Relaxed structures: P4/mbm Nb3B2(100) on Pm-3m Ca3SnO(110)

5 cells of Nb3B2(100) on 3 of Ca3SnO(110), with [01-1] along [1-10]; the film is strained by +0.8% and −4.4% in the plane and +1.2% along its normal. The learned potential PET-MAD placed the film on the substrate, for up to three pairs of terminations. DFT then relaxed up to 6 Å on each side of the interface, with the rest of the substrate held and the rest of the film rigid, and the same atoms of each slab alone.

The strained slab of P4/mbm Nb3B2(100) alone (40 B and 60 Nb atoms), relaxed in r2SCAN+rVV10:
100
Lattice="0 6.8006 0 -14.4263 0 0 0 0 25.6" pbc="T T F"
Nb -6.986 0.025 7.136
Nb -9.871 1.385 7.136
Nb -12.757 2.745 7.136
Nb -1.215 4.106 7.136
Nb -4.101 5.466 7.136
B -11.983 0.723 7.634
B -0.442 2.083 7.634
B -3.327 3.443 7.634
B -6.213 4.803 7.634
B -9.098 6.164 7.634
Nb -4.528 1.261 7.966
Nb -7.413 2.621 7.966
Nb -10.298 3.981 7.966
Nb -13.184 5.341 7.966
Nb -1.643 6.702 7.966
B -8.507 0.513 8.835
B -11.392 1.873 8.835
B -14.277 3.234 8.835
B -2.736 4.594 8.835
B -5.621 5.954 8.835
Nb -13.706 0.893 9.252
Nb -2.165 2.253 9.252
Nb -5.05 3.613 9.252
Nb -7.935 4.973 9.252
Nb -10.821 6.333 9.252
Nb -6.478 0.938 10.105
Nb -9.363 2.298 10.105
Nb -12.249 3.659 10.105
Nb -0.708 5.019 10.105
Nb -3.593 6.379 10.105
B -1.355 0.425 10.564
B -4.24 1.786 10.564
B -7.125 3.146 10.564
B -10.011 4.506 10.564
B -12.896 5.866 10.564
Nb -11.747 1.216 11.238
Nb -0.205 2.577 11.238
Nb -3.091 3.937 11.238
Nb -5.976 5.297 11.238
Nb -8.861 6.657 11.238
B -4.836 0.631 11.877
B -7.722 1.991 11.877
B -10.607 3.351 11.877
B -13.492 4.711 11.877
B -1.951 6.071 11.877
Nb -14.123 0.15 12.355
Nb -2.582 1.51 12.355
Nb -5.468 2.87 12.355
Nb -8.353 4.23 12.355
Nb -11.238 5.59 12.355
Nb -6.909 0.149 13.248
Nb -9.794 1.509 13.248
Nb -12.68 2.869 13.248
Nb -1.139 4.229 13.248
Nb -4.024 5.59 13.248
B -12.048 0.631 13.708
B -0.507 1.991 13.708
B -3.393 3.351 13.708
B -6.278 4.711 13.708
B -9.163 6.071 13.708
Nb -4.532 1.218 14.349
Nb -7.417 2.578 14.349
Nb -10.302 3.938 14.349
Nb -13.187 5.298 14.349
Nb -1.646 6.658 14.349
B -8.562 0.427 15.013
B -11.447 1.787 15.013
B -14.333 3.147 15.013
B -2.792 4.507 15.013
B -5.677 5.867 15.013
Nb -13.7 0.925 15.472
Nb -2.159 2.285 15.472
Nb -5.044 3.645 15.472
Nb -7.929 5.005 15.472
Nb -10.814 6.365 15.472
Nb -6.479 0.911 16.32
Nb -9.364 2.271 16.32
Nb -12.249 3.631 16.32
Nb -0.708 4.991 16.32
Nb -3.593 6.351 16.32
B -1.309 0.494 16.757
B -4.194 1.855 16.757
B -7.08 3.215 16.757
B -9.965 4.575 16.757
B -12.85 5.935 16.757
Nb -11.764 1.231 17.623
Nb -0.223 2.591 17.623
Nb -3.108 3.951 17.623
Nb -5.994 5.312 17.623
Nb -8.879 6.672 17.623
B -4.778 0.693 17.94
B -7.663 2.053 17.94
B -10.548 3.413 17.94
B -13.434 4.773 17.94
B -1.893 6.133 17.94
Nb -14.212 0 18.458
Nb -2.671 1.36 18.458
Nb -5.556 2.72 18.458
Nb -8.442 4.081 18.458
Nb -11.327 5.441 18.458

The interface (40 B, 63 Ca, 60 Nb, 21 O and 21 Sn atoms), relaxed in r2SCAN+rVV10:
205
Lattice="0 6.8006 0 -14.4263 0 0 0 0 50.4" pbc="T T F"
Ca -12.029 5.445 7.154
Ca -7.22 5.445 7.154
Ca -2.411 5.445 7.154
Ca -9.621 3.309 8.464
Ca -4.812 3.309 8.464
Ca -0.003 3.309 8.464
O -12.028 3.603 8.508
O -7.22 3.603 8.508
O -2.411 3.603 8.508
Sn -9.621 6.731 8.56
Sn -4.813 6.731 8.56
Sn -0.004 6.731 8.56
Ca -12.023 1.62 9.996
Ca -7.214 1.62 9.996
Ca -2.405 1.62 9.996
Ca -12.023 5.021 10.339
Ca -7.214 5.021 10.339
Ca -2.405 5.021 10.339
Ca -9.619 0.031 11.901
Ca -4.81 0.031 11.901
Ca -0.001 0.031 11.901
Sn -9.62 3.364 11.918
Sn -4.811 3.364 11.918
Sn -0.003 3.364 11.918
O -12.025 6.799 11.931
O -7.216 6.799 11.931
O -2.408 6.799 11.931
Ca -12.022 1.7 13.59
Ca -7.213 1.7 13.59
Ca -2.404 1.7 13.59
Ca -12.022 5.101 13.59
Ca -7.213 5.101 13.59
Ca -2.404 5.101 13.59
Sn -9.618 0 15.29
Sn -4.809 0 15.29
Sn 0 0 15.29
O -12.022 3.4 15.29
Ca -9.618 3.4 15.29
O -7.213 3.4 15.29
Ca -4.809 3.4 15.29
O -2.404 3.4 15.29
Ca 0 3.4 15.29
Ca -12.022 1.7 16.99
Ca -7.213 1.7 16.99
Ca -2.404 1.7 16.99
Ca -12.022 5.101 16.99
Ca -7.213 5.101 16.99
Ca -2.404 5.101 16.99
O -12.022 0 18.69
Ca -9.618 0 18.69
O -7.213 0 18.69
Ca -4.809 0 18.69
O -2.404 0 18.69
Ca 0 0 18.69
Sn -9.618 3.4 18.69
Sn -4.809 3.4 18.69
Sn 0 3.4 18.69
Ca -12.022 1.7 20.39
Ca -7.213 1.7 20.39
Ca -2.404 1.7 20.39
Ca -12.022 5.101 20.39
Ca -7.213 5.101 20.39
Ca -2.404 5.101 20.39
Sn -9.618 0 22.091
Sn -4.809 0 22.091
Sn 0 0 22.091
O -12.022 3.4 22.091
Ca -9.618 3.4 22.091
O -7.213 3.4 22.091
Ca -4.809 3.4 22.091
O -2.404 3.4 22.091
Ca 0 3.4 22.091
Ca -12.022 1.7 23.791
Ca -7.213 1.7 23.791
Ca -2.404 1.7 23.791
Ca -12.022 5.101 23.791
Ca -7.213 5.101 23.791
Ca -2.404 5.101 23.791
O -2.42 0.033 25.431
Sn -0.002 3.418 25.428
Ca -9.617 6.769 25.439
O -7.257 0.041 25.479
Ca -14.413 0.065 25.5
Sn -9.594 3.387 25.49
Sn -4.891 3.398 25.548
O -12.013 6.796 25.466
Ca -4.872 6.762 25.454
Ca -2.418 5.121 27.017
Ca -7.294 1.679 27.094
Ca -11.93 5.017 27.128
Ca -11.92 1.68 27.276
Ca -2.531 1.752 27.269
Ca -7.411 5.011 27.603
O -2.389 3.635 28.648
Sn -4.837 0.044 28.667
Ca -0.06 3.204 28.674
O -12.132 3.426 28.708
Sn -14.419 0.116 28.827
Sn -9.74 6.692 28.901
Ca -4.725 3.621 29.158
O -7.183 3.534 29.52
Ca -10.041 3.069 29.886
Ca -2.042 5.243 30.263
Ca -7.144 1.31 30.38
Ca -12.547 4.84 30.384
Nb -3.964 1.065 31.131
Nb -7.445 4.369 31.454
Nb -13.34 0.609 31.606
Nb -1.448 1.594 31.567
Nb -9.93 5.971 31.625
B -8.398 2.452 32.475
B -11.296 3.801 32.485
B -14.232 5.179 32.508
B -2.757 6.52 32.489
B -5.547 0.951 32.612
Nb -4.966 5.54 32.775
Nb -10.789 1.494 32.864
Nb -13.658 2.909 32.889
Nb -2.151 4.123 32.948
Nb -7.857 0.118 32.989
Nb -6.327 2.887 33.629
Nb -0.654 0.151 33.735
Nb -9.27 4.245 33.693
Nb -12.168 5.636 33.687
Nb -3.512 1.572 33.802
B -12.823 1.05 34.149
B -1.278 2.374 34.19
B -7.015 5.092 34.168
B -9.932 6.476 34.163
B -4.154 3.775 34.27
Nb -8.795 1.806 34.826
Nb -11.674 3.158 34.83
Nb -3.034 5.863 34.841
Nb -5.909 0.423 34.864
Nb -0.148 4.51 34.855
B -1.883 1.213 35.52
B -4.777 2.595 35.521
B -7.621 3.925 35.457
B -10.536 5.302 35.469
B -13.408 6.658 35.482
Nb -11.162 0.737 35.968
Nb -14.043 2.089 35.976
Nb -2.504 3.454 36.009
Nb -5.394 4.82 35.981
Nb -8.278 6.166 35.977
Nb -6.832 2.106 36.847
Nb -9.715 3.462 36.836
Nb -12.602 4.822 36.842
Nb -3.953 0.738 36.855
Nb -1.064 6.174 36.855
B -9.087 1.22 37.329
B -11.972 2.58 37.329
B -0.431 3.94 37.329
B -3.317 5.3 37.329
B -6.202 6.66 37.329
Nb -13.117 0.441 37.986
Nb -1.576 1.801 37.986
Nb -4.462 3.161 37.986
Nb -7.347 4.521 37.986
Nb -10.232 5.881 37.986
B -5.603 1.022 38.609
B -8.488 2.382 38.609
B -11.373 3.743 38.609
B -14.258 5.103 38.609
B -2.717 6.463 38.609
Nb -7.867 0.129 39.107
Nb -10.752 1.489 39.107
Nb -13.637 2.849 39.107
Nb -2.096 4.209 39.107
Nb -4.981 5.569 39.107
Nb -0.643 0.149 39.961
Nb -3.528 1.509 39.961
Nb -6.413 2.869 39.961
Nb -9.299 4.229 39.961
Nb -12.184 5.589 39.961
B -12.823 1.013 40.477
B -1.282 2.373 40.477
B -4.167 3.734 40.477
B -7.052 5.094 40.477
B -9.938 6.454 40.477
Nb -5.914 0.431 41.064
Nb -8.799 1.791 41.064
Nb -11.684 3.151 41.064
Nb -0.143 4.511 41.064
Nb -3.029 5.871 41.064
B -1.898 1.187 41.711
B -4.783 2.547 41.711
B -7.668 3.908 41.711
B -10.554 5.268 41.711
B -13.439 6.628 41.711
Nb -11.177 0.689 42.281
Nb -14.062 2.049 42.281
Nb -2.521 3.409 42.281
Nb -5.407 4.769 42.281
Nb -8.292 6.129 42.281
Nb -4.02 0.696 43.052
Nb -6.905 2.056 43.052
Nb -9.79 3.416 43.052
Nb -12.675 4.776 43.052
Nb -1.134 6.136 43.052
B -9.084 1.288 43.287
B -11.969 2.649 43.287
B -0.428 4.009 43.287
B -3.314 5.369 43.287
B -6.199 6.729 43.287

The strained slab of P4/mbm Nb3B2(100) alone (40 B and 60 Nb atoms), relaxed in r2SCAN+rVV10:
100
Lattice="0 6.8006 0 -14.4263 0 0 0 0 25.6" pbc="T T F"
Nb -13.273 0.305 7.013
Nb -1.732 1.666 7.013
Nb -4.617 3.026 7.013
Nb -7.502 4.386 7.013
Nb -10.387 5.746 7.013
B -5.681 1.104 7.847
B -8.566 2.465 7.847
B -11.451 3.825 7.847
B -14.337 5.185 7.847
B -2.796 6.545 7.847
Nb -7.977 0.206 8.083
Nb -10.863 1.566 8.083
Nb -13.748 2.926 8.083
Nb -2.207 4.286 8.083
Nb -5.092 5.646 8.083
Nb -0.745 0.212 9.02
Nb -3.63 1.572 9.02
Nb -6.515 2.932 9.02
Nb -9.401 4.292 9.02
Nb -12.286 5.652 9.02
B -12.925 1.088 9.394
B -1.384 2.448 9.394
B -4.269 3.808 9.394
B -7.154 5.168 9.394
B -10.04 6.529 9.394
Nb -6.037 0.458 10.128
Nb -8.922 1.818 10.128
Nb -11.807 3.178 10.128
Nb -0.266 4.538 10.128
Nb -3.151 5.899 10.128
B -1.992 1.264 10.79
B -4.877 2.624 10.79
B -7.762 3.984 10.79
B -10.647 5.344 10.79
B -13.533 6.704 10.79
Nb -11.279 0.774 11.233
Nb -14.164 2.134 11.233
Nb -2.623 3.494 11.233
Nb -5.509 4.854 11.233
Nb -8.394 6.214 11.233
Nb -4.066 0.782 12.124
Nb -6.951 2.142 12.124
Nb -9.836 3.502 12.124
Nb -12.722 4.862 12.124
Nb -1.181 6.223 12.124
B -9.204 1.262 12.601
B -12.089 2.622 12.601
B -0.548 3.982 12.601
B -3.434 5.342 12.601
B -6.319 6.702 12.601
Nb -13.234 0.483 13.258
Nb -1.693 1.843 13.258
Nb -4.579 3.203 13.258
Nb -7.464 4.563 13.258
Nb -10.349 5.923 13.258
B -5.72 1.064 13.881
B -8.605 2.425 13.881
B -11.49 3.785 13.881
B -14.376 5.145 13.881
B -2.835 6.505 13.881
Nb -7.984 0.171 14.379
Nb -10.869 1.531 14.379
Nb -13.754 2.891 14.379
Nb -2.213 4.251 14.379
Nb -5.098 5.611 14.379
Nb -0.76 0.191 15.233
Nb -3.646 1.551 15.233
Nb -6.531 2.911 15.233
Nb -9.416 4.271 15.233
Nb -12.301 5.631 15.233
B -12.94 1.056 15.749
B -1.399 2.416 15.749
B -4.284 3.776 15.749
B -7.17 5.136 15.749
B -10.055 6.496 15.749
Nb -6.031 0.473 16.336
Nb -8.916 1.833 16.336
Nb -11.802 3.193 16.336
Nb -0.261 4.553 16.336
Nb -3.146 5.914 16.336
B -2.015 1.23 16.983
B -4.9 2.59 16.983
B -7.785 3.95 16.983
B -10.671 5.31 16.983
B -13.556 6.67 16.983
Nb -11.294 0.731 17.553
Nb -14.18 2.091 17.553
Nb -2.639 3.451 17.553
Nb -5.524 4.811 17.553
Nb -8.409 6.171 17.553
Nb -4.137 0.738 18.324
Nb -7.022 2.098 18.324
Nb -9.907 3.458 18.324
Nb -12.793 4.818 18.324
Nb -1.252 6.178 18.324
B -9.201 1.331 18.559
B -12.087 2.691 18.559
B -0.546 4.051 18.559
B -3.431 5.411 18.559
B -6.316 6.771 18.559

The interface (40 B, 63 Ca, 60 Nb, 21 O and 21 Sn atoms), relaxed in r2SCAN+rVV10:
205
Lattice="0 6.8006 0 -14.4263 0 0 0 0 50.4" pbc="T T F"
Ca -12.029 5.445 6.915
Ca -7.22 5.445 6.915
Ca -2.411 5.445 6.915
Ca -9.621 3.309 8.224
Ca -4.812 3.309 8.224
Ca -0.003 3.309 8.224
O -12.028 3.603 8.268
O -7.22 3.603 8.268
O -2.411 3.603 8.268
Sn -9.621 6.731 8.32
Sn -4.813 6.731 8.32
Sn -0.004 6.731 8.32
Ca -12.023 1.62 9.756
Ca -7.214 1.62 9.756
Ca -2.405 1.62 9.756
Ca -12.023 5.021 10.099
Ca -7.214 5.021 10.099
Ca -2.405 5.021 10.099
Ca -9.619 0.031 11.662
Ca -4.81 0.031 11.662
Ca -0.001 0.031 11.662
Sn -9.62 3.364 11.679
Sn -4.811 3.364 11.679
Sn -0.003 3.364 11.679
O -12.025 6.799 11.692
O -7.216 6.799 11.692
O -2.408 6.799 11.692
Ca -12.022 1.7 13.35
Ca -7.213 1.7 13.35
Ca -2.404 1.7 13.35
Ca -12.022 5.101 13.35
Ca -7.213 5.101 13.35
Ca -2.404 5.101 13.35
Sn -9.618 0 15.05
Sn -4.809 0 15.05
Sn 0 0 15.05
O -12.022 3.4 15.05
Ca -9.618 3.4 15.05
O -7.213 3.4 15.05
Ca -4.809 3.4 15.05
O -2.404 3.4 15.05
Ca 0 3.4 15.05
Ca -12.022 1.7 16.751
Ca -7.213 1.7 16.751
Ca -2.404 1.7 16.751
Ca -12.022 5.101 16.751
Ca -7.213 5.101 16.751
Ca -2.404 5.101 16.751
O -12.022 0 18.451
Ca -9.618 0 18.451
O -7.213 0 18.451
Ca -4.809 0 18.451
O -2.404 0 18.451
Ca 0 0 18.451
Sn -9.618 3.4 18.451
Sn -4.809 3.4 18.451
Sn 0 3.4 18.451
Ca -12.022 1.7 20.151
Ca -7.213 1.7 20.151
Ca -2.404 1.7 20.151
Ca -12.022 5.101 20.151
Ca -7.213 5.101 20.151
Ca -2.404 5.101 20.151
Sn -9.618 0 21.851
Sn -4.809 0 21.851
Sn 0 0 21.851
O -12.022 3.4 21.851
Ca -9.618 3.4 21.851
O -7.213 3.4 21.851
Ca -4.809 3.4 21.851
O -2.404 3.4 21.851
Ca 0 3.4 21.851
Ca -12.022 1.7 23.551
Ca -7.213 1.7 23.551
Ca -2.404 1.7 23.551
Ca -12.022 5.101 23.551
Ca -7.213 5.101 23.551
Ca -2.404 5.101 23.551
Ca -14.404 0.001 25.18
Ca -4.768 0.029 25.207
O -2.349 0.01 25.244
Sn -4.779 3.396 25.169
Sn -0.02 3.372 25.212
Ca -9.664 6.773 25.23
O -7.253 6.783 25.246
Sn -9.643 3.364 25.284
O -12.034 6.771 25.316
Ca -7.136 4.916 26.75
Ca -2.395 5.02 26.831
Ca -7.111 1.748 26.895
Ca -12.105 1.626 27.12
Ca -2.361 1.75 27.065
Ca -12.185 4.953 27.156
Sn -4.787 0.074 28.423
O -12.555 3.253 28.442
O -6.976 3.44 28.506
O -2.413 3.598 28.519
Ca -4.684 3.245 28.894
Ca -0.228 3.185 29.326
Sn -14.083 6.649 29.446
Sn -10.195 6.363 29.579
Ca -7.117 5.426 29.701
Ca -8.062 2.141 30.051
Ca -2.578 5.45 30.071
Ca -11.369 3.274 30.19
B -9.761 0.423 31.802
B -1.182 3.053 31.94
B -4.072 4.366 31.939
B -12.714 1.775 31.975
Nb -0.484 0.868 32.105
B -6.91 5.755 32.12
Nb -12.067 6.377 32.085
Nb -3.345 2.235 32.18
Nb -9.099 4.936 32.194
Nb -6.225 3.6 32.322
Nb -10.573 2.302 33.026
Nb -13.516 3.661 32.985
Nb -1.923 4.973 33.037
Nb -4.817 6.371 32.967
Nb -7.667 0.91 33.061
B -2.542 0.44 33.512
B -11.224 4.551 33.471
B -14.1 5.898 33.529
B -5.426 1.782 33.58
B -8.315 3.168 33.586
Nb -10.092 6.638 34.121
Nb -12.983 1.182 34.191
Nb -1.435 2.537 34.2
Nb -4.314 3.889 34.212
Nb -7.202 5.247 34.279
B -6.042 0.597 34.808
B -8.946 1.969 34.792
B -11.843 3.342 34.751
B -0.287 4.697 34.795
B -3.179 6.042 34.763
Nb -0.927 0.112 35.291
Nb -3.799 1.459 35.309
Nb -6.694 2.817 35.337
Nb -9.598 4.2 35.295
Nb -12.467 5.56 35.279
Nb -8.13 0.14 36.182
Nb -11.009 1.501 36.162
Nb -13.893 2.862 36.167
Nb -2.353 4.217 36.178
Nb -5.228 5.579 36.184
B -13.271 0.607 36.649
B -10.391 6.056 36.637
B -1.727 1.966 36.655
B -4.611 3.323 36.661
B -7.511 4.683 36.677
Nb -5.762 1.18 37.314
Nb -8.647 2.54 37.314
Nb -11.532 3.9 37.314
Nb -14.417 5.26 37.314
Nb -2.876 6.62 37.314
B -9.79 0.402 37.971
B -12.675 1.762 37.971
B -1.134 3.122 37.971
B -4.019 4.482 37.971
B -6.904 5.842 37.971
Nb -0.5 0.884 38.415
Nb -3.385 2.244 38.415
Nb -6.271 3.604 38.415
Nb -9.156 4.964 38.415
Nb -12.041 6.324 38.415
Nb -7.717 0.88 39.316
Nb -10.602 2.24 39.316
Nb -13.488 3.601 39.316
Nb -1.947 4.961 39.316
Nb -4.832 6.321 39.316
B -2.585 0.39 39.75
B -5.471 1.75 39.75
B -8.356 3.11 39.75
B -11.241 4.471 39.75
B -14.126 5.831 39.75
Nb -12.972 1.188 40.438
Nb -1.431 2.548 40.438
Nb -4.317 3.908 40.438
Nb -7.202 5.269 40.438
Nb -10.087 6.629 40.438
B -6.078 0.559 41.131
B -8.963 1.919 41.131
B -11.849 3.279 41.131
B -0.308 4.639 41.131
B -3.193 5.999 41.131
Nb -0.953 0.068 41.513
Nb -3.838 1.428 41.513
Nb -6.723 2.789 41.513
Nb -9.608 4.149 41.513
Nb -12.493 5.509 41.513
Nb -8.151 0.074 42.431
Nb -11.036 1.434 42.431
Nb -13.922 2.795 42.431
Nb -2.381 4.155 42.431
Nb -5.266 5.515 42.431
B -13.341 0.521 42.682
B -1.8 1.881 42.682
B -4.686 3.241 42.682
B -7.571 4.602 42.682
B -10.456 5.962 42.682
Nb -5.719 1.341 43.527
Nb -8.604 2.701 43.527
Nb -11.489 4.061 43.527
Nb -14.374 5.422 43.527
Nb -2.833 6.782 43.527

The strained slab of P4/mbm Nb3B2(100) alone (40 B and 60 Nb atoms), relaxed in r2SCAN+rVV10:
100
Lattice="0 6.8006 0 -14.4263 0 0 0 0 25.6" pbc="T T F"
B -9.796 0.331 7.015
B -12.681 1.691 7.015
B -1.14 3.051 7.015
B -4.026 4.411 7.015
B -6.911 5.771 7.015
Nb -0.426 0.921 7.241
Nb -3.312 2.281 7.241
Nb -6.197 3.641 7.241
Nb -9.082 5.001 7.241
Nb -11.967 6.361 7.241
Nb -7.705 0.911 7.997
Nb -10.59 2.271 7.997
Nb -13.475 3.631 7.997
Nb -1.934 4.992 7.997
Nb -4.819 6.352 7.997
B -2.541 0.434 8.561
B -5.426 1.794 8.561
B -8.312 3.155 8.561
B -11.197 4.515 8.561
B -14.082 5.875 8.561
Nb -12.968 1.16 9.247
Nb -1.427 2.52 9.247
Nb -4.312 3.88 9.247
Nb -7.197 5.24 9.247
Nb -10.083 6.6 9.247
B -6.057 0.585 9.791
B -8.943 1.945 9.791
B -11.828 3.305 9.791
B -0.287 4.665 9.791
B -3.172 6.026 9.791
Nb -0.93 0.073 10.328
Nb -3.816 1.434 10.328
Nb -6.701 2.794 10.328
Nb -9.586 4.154 10.328
Nb -12.471 5.514 10.328
Nb -8.121 0.122 11.197
Nb -11.007 1.482 11.197
Nb -13.892 2.843 11.197
Nb -2.351 4.203 11.197
Nb -5.236 5.563 11.197
B -13.275 0.581 11.683
B -1.734 1.941 11.683
B -4.619 3.301 11.683
B -7.505 4.661 11.683
B -10.39 6.021 11.683
Nb -5.762 1.156 12.344
Nb -8.647 2.516 12.344
Nb -11.532 3.877 12.344
Nb -14.417 5.237 12.344
Nb -2.876 6.597 12.344
B -9.79 0.378 13
B -12.675 1.738 13
B -1.134 3.098 13
B -4.019 4.458 13
B -6.905 5.819 13
Nb -0.5 0.86 13.444
Nb -3.385 2.22 13.444
Nb -6.271 3.58 13.444
Nb -9.156 4.94 13.444
Nb -12.041 6.301 13.444
Nb -7.717 0.857 14.345
Nb -10.602 2.217 14.345
Nb -13.488 3.577 14.345
Nb -1.947 4.937 14.345
Nb -4.832 6.297 14.345
B -2.586 0.367 14.779
B -5.471 1.727 14.779
B -8.356 3.087 14.779
B -11.241 4.447 14.779
B -14.127 5.807 14.779
Nb -12.972 1.165 15.467
Nb -1.431 2.525 15.467
Nb -4.317 3.885 15.467
Nb -7.202 5.245 15.467
Nb -10.087 6.605 15.467
B -6.078 0.535 16.161
B -8.964 1.895 16.161
B -11.849 3.256 16.161
B -0.308 4.616 16.161
B -3.193 5.976 16.161
Nb -0.953 0.045 16.542
Nb -3.838 1.405 16.542
Nb -6.723 2.765 16.542
Nb -9.608 4.125 16.542
Nb -12.494 5.485 16.542
Nb -8.151 0.051 17.461
Nb -11.037 1.411 17.461
Nb -13.922 2.771 17.461
Nb -2.381 4.131 17.461
Nb -5.266 5.491 17.461
B -13.341 0.498 17.712
B -1.8 1.858 17.712
B -4.686 3.218 17.712
B -7.571 4.578 17.712
B -10.456 5.938 17.712
Nb -5.719 1.318 18.557
Nb -8.604 2.678 18.557
Nb -11.489 4.038 18.557
Nb -14.374 5.398 18.557
Nb -2.833 6.758 18.557
